Relaxed structures: Fm-3m Ca(110) on P6222 CrSi2(10-10)

4 cells of Ca(110) on 3 of CrSi2(10-10), with [1-10] along [1-21-3]; the film is strained by −1.6% and −3.9% in the plane and +1.6% along its normal. The learned potential PET-MAD placed the film on the substrate, for up to three pairs of terminations. DFT then relaxed up to 6 Å on each side of the interface, with the rest of the substrate held and the rest of the film rigid, and the same atoms of each slab alone.

The interface (Ca24Cr54Si108), relaxed in r2SCAN+rVV10:
186
Lattice="4.3608 6.3101 0 -8.7215 6.3101 0 0 0 48" pbc="T T F"
Cr -7.612 6.338 7.306
Cr -3.251 6.338 7.306
Cr 1.11 6.338 7.306
Si -2.215 2.088 7.713
Si -6.576 8.398 7.713
Si -2.215 8.398 7.713
Si -3.469 4.188 8.212
Si 0.892 4.188 8.212
Si -3.469 10.498 8.212
Si -5.408 6.318 8.252
Si -1.047 6.318 8.252
Si 3.314 6.318 8.252
Cr -0.023 2.137 9.068
Cr -4.383 8.447 9.068
Cr -0.023 8.447 9.068
Si -7.596 6.266 9.611
Si -3.236 6.266 9.611
Si 1.125 6.266 9.611
Si -5.481 4.228 9.686
Si -1.12 4.228 9.686
Si -5.481 10.538 9.686
Si -2.189 2.101 10.226
Si -6.55 8.411 10.226
Si -2.189 8.411 10.226
Cr -5.445 6.309 10.941
Cr -1.084 6.309 10.941
Cr 3.277 6.309 10.941
Cr -3.273 4.21 10.959
Cr 1.088 4.21 10.959
Cr -3.273 10.52 10.959
Si -0.005 2.105 11.536
Si -4.366 8.415 11.536
Si -0.005 8.415 11.536
Si -5.443 4.206 12.182
Si -1.082 4.206 12.182
Si -7.638 6.316 12.159
Si -3.277 6.316 12.159
Si 1.084 6.316 12.159
Si -5.443 10.516 12.182
Cr -2.18 2.103 12.81
Cr -6.541 8.414 12.81
Cr -2.18 8.414 12.81
Si -3.274 4.207 13.438
Si 1.087 4.207 13.438
Si -5.448 6.31 13.438
Si -1.087 6.31 13.438
Si 3.274 6.31 13.438
Si -3.274 10.517 13.438
Si 0 2.103 14.065
Si -4.361 8.414 14.065
Si 0 8.414 14.065
Cr -5.451 4.207 14.698
Cr -1.09 4.207 14.698
Cr -7.631 6.31 14.698
Cr -3.271 6.31 14.698
Cr 1.09 6.31 14.698
Cr -5.451 10.517 14.698
Si -2.18 2.103 15.332
Si -6.541 8.414 15.332
Si -2.18 8.414 15.332
Si -3.267 4.207 15.959
Si 1.093 4.207 15.959
Si -5.454 6.31 15.959
Si -1.093 6.31 15.959
Si 3.267 6.31 15.959
Si -3.267 10.517 15.959
Cr 0 2.103 16.587
Cr -4.361 8.414 16.587
Cr 0 8.414 16.587
Si -5.454 4.207 17.214
Si -1.093 4.207 17.214
Si -7.628 6.31 17.214
Si -3.267 6.31 17.214
Si 1.093 6.31 17.214
Si -5.454 10.517 17.214
Si -2.18 2.103 17.842
Si -6.541 8.414 17.842
Si -2.18 8.414 17.842
Cr -3.271 4.207 18.475
Cr 1.09 4.207 18.475
Cr -5.451 6.31 18.475
Cr -1.09 6.31 18.475
Cr 3.271 6.31 18.475
Cr -3.271 10.517 18.475
Si 0 2.103 19.108
Si -4.361 8.414 19.108
Si 0 8.414 19.108
Si -5.448 4.207 19.735
Si -1.087 4.207 19.735
Si -7.635 6.31 19.735
Si -3.274 6.31 19.735
Si 1.087 6.31 19.735
Si -5.448 10.517 19.735
Cr -2.18 2.103 20.363
Cr -6.541 8.414 20.363
Cr -2.18 8.414 20.363
Si -3.274 4.207 20.991
Si 1.087 4.207 20.991
Si -5.448 6.31 20.991
Si -1.087 6.31 20.991
Si 3.274 6.31 20.991
Si -3.274 10.517 20.991
Si 0 2.103 21.618
Si -4.361 8.414 21.618
Si 0 8.414 21.618
Cr -5.451 4.207 22.251
Cr -1.09 4.207 22.251
Cr -7.631 6.31 22.251
Cr -3.271 6.31 22.251
Cr 1.09 6.31 22.251
Cr -5.451 10.517 22.251
Si -2.18 2.103 22.884
Si -6.541 8.414 22.884
Si -2.18 8.414 22.884
Si -3.267 4.207 23.512
Si 1.093 4.207 23.512
Si -5.454 6.31 23.512
Si -1.093 6.31 23.512
Si 3.267 6.31 23.512
Si -3.267 10.517 23.512
Cr 0.002 2.11 24.135
Cr -4.36 8.419 24.132
Cr 0.004 8.416 24.13
Si -5.452 4.196 24.757
Si -1.092 4.198 24.773
Si -7.63 6.314 24.76
Si -3.264 6.316 24.76
Si 1.091 6.31 24.779
Si -5.452 10.508 24.767
Si -2.179 2.096 25.403
Si -6.547 8.414 25.407
Si -2.174 8.404 25.413
Cr -3.263 4.204 26.016
Cr 1.091 4.202 26.048
Cr -5.449 6.316 25.997
Cr -1.09 6.301 26.005
Cr 3.276 6.296 26.009
Cr -3.264 10.505 26.026
Si -0.012 2.109 26.72
Si -4.355 8.396 26.719
Si 0.003 8.384 26.718
Si -5.444 4.205 27.254
Si -1.08 4.252 27.332
Si -7.632 6.295 27.251
Si -3.256 6.288 27.261
Si 1.051 6.268 27.321
Si -5.462 10.483 27.3
Cr -2.201 2.042 27.87
Cr -6.573 8.385 27.904
Cr -2.191 8.365 27.92
Si 3.337 6.248 28.507
Si -5.484 6.309 28.525
Si -3.273 4.112 28.574
Si -1.144 6.32 28.748
Si -3.251 10.459 28.654
Si 1.072 4.136 28.757
Si -0.228 2.106 29.26
Si -0.033 8.444 29.309
Si -4.5 8.473 29.278
Cr -5.404 4.244 29.575
Cr -1.219 4.192 29.692
Cr -5.444 10.521 29.705
Ca -3.547 6.149 30.735
Ca 1.576 6.427 30.658
Ca -7.491 6.228 30.78
Ca -2.214 8.977 31.198
Ca 0.781 3.235 31.606
Ca -3.072 3.167 32.277
Ca -4.93 9.918 32.904
Ca -0.913 6.144 33.154
Ca -4.297 6.513 34.649
Ca 2.496 6.519 34.722
Ca -1.811 9.519 34.926
Ca 0.368 3.243 35.12
Ca -2.98 3.279 36.888
Ca -7.341 6.434 36.888
Ca -0.8 6.434 36.888
Ca -5.161 9.589 36.888
Ca 0.295 3.279 38.825
Ca -4.066 6.434 38.825
Ca 2.475 6.434 38.825
Ca -1.885 9.589 38.825
Ca -2.971 3.278 40.773
Ca -7.331 6.434 40.773
Ca -0.79 6.434 40.773
Ca -5.151 9.589 40.773

The strained slab of Fm-3m Ca(110) alone (Ca24), relaxed in r2SCAN+rVV10:
24
Lattice="4.3608 6.3101 0 -8.7215 6.3101 0 0 0 23.04" pbc="T T F"
Ca 0.163 3.375 6.543
Ca -3.781 6.215 6.545
Ca 2.355 6.522 6.544
Ca -1.604 9.372 6.542
Ca -7.26 6.369 8.386
Ca -5.08 9.523 8.386
Ca -2.901 3.212 8.711
Ca -0.719 6.37 8.711
Ca 0.417 3.176 10.5
Ca 2.599 6.329 10.499
Ca -4.044 6.401 10.5
Ca -1.865 9.558 10.499
Ca -2.908 3.209 12.539
Ca -7.268 6.364 12.539
Ca -0.727 6.364 12.539
Ca -5.088 9.519 12.539
Ca 0.368 3.209 14.477
Ca -3.993 6.364 14.477
Ca 2.548 6.364 14.477
Ca -1.813 9.519 14.477
Ca -2.898 3.208 16.425
Ca -7.259 6.364 16.425
Ca -0.718 6.364 16.425
Ca -5.078 9.519 16.425
